Relaxed point defects in AgIn3P2Te2 (P-4m2)

Each is one defect in a periodic cell, named by the atoms that it adds and removes. Nearby atoms may have rearranged, and its site needn't be the most stable one. Unless it was free, the lattice is the bulk crystal's, which may come from another functional.

One Ag vacancy (Ag7In24P16Te16, net moment 0.7 μB), relaxed in r2SCAN+rVV10:
63
Lattice="8.6017 8.6017 0 0 17.2034 0 17.2034 17.2034 12.6294" pbc="T T T"
Ag 4.301 4.301 0
Ag 0 8.602 0
Ag 4.301 12.903 0
Ag 4.456 8.602 0.101
Ag 4.146 17.203 0.101
Te 6.711 8.602 1.636
Te 10.493 25.805 1.636
Te 6.475 12.889 1.697
Te 10.728 12.889 1.697
Te 6.412 17.203 1.686
Te 10.791 17.203 1.686
Te 6.475 21.518 1.697
Te 10.728 21.518 1.697
In 6.452 6.505 3.447
In 6.452 10.698 3.447
In 10.751 23.709 3.447
In 10.751 27.902 3.447
In 6.449 15.046 3.466
In 10.755 15.046 3.466
In 6.449 19.361 3.466
In 10.755 19.361 3.466
P 8.602 10.754 4.888
P 8.602 15.056 4.886
P 12.906 15.057 4.884
P 8.602 19.35 4.886
P 12.906 19.35 4.884
P 8.602 23.653 4.888
P 12.899 23.658 4.884
P 12.899 27.952 4.884
In 8.602 8.602 6.315
In 8.602 12.9 6.31
In 12.903 12.903 6.315
In 8.602 17.203 6.315
In 12.905 17.203 6.32
In 8.602 21.507 6.31
In 12.903 21.504 6.315
In 12.9 25.805 6.32
P 10.749 12.899 7.746
P 10.749 17.203 7.744
P 15.051 17.203 7.741
P 10.749 21.508 7.746
P 15.057 21.501 7.746
P 10.754 25.805 7.741
P 15.056 25.805 7.744
P 15.057 30.109 7.746
In 15.107 19.353 9.182
In 19.3 19.353 9.182
In 15.046 23.652 9.163
In 19.361 23.652 9.163
In 15.046 27.958 9.163
In 19.361 27.958 9.163
In 15.107 32.257 9.182
In 19.3 32.257 9.182
Te 17.203 23.615 10.943
Te 21.518 23.678 10.932
Te 21.518 27.932 10.932
Te 17.203 27.995 10.943
Te 21.49 32.28 10.932
Te 21.49 36.534 10.932
Te 17.203 19.094 10.993
Te 17.203 32.516 10.993
Ag 17.203 21.349 12.528
Ag 17.203 30.261 12.528
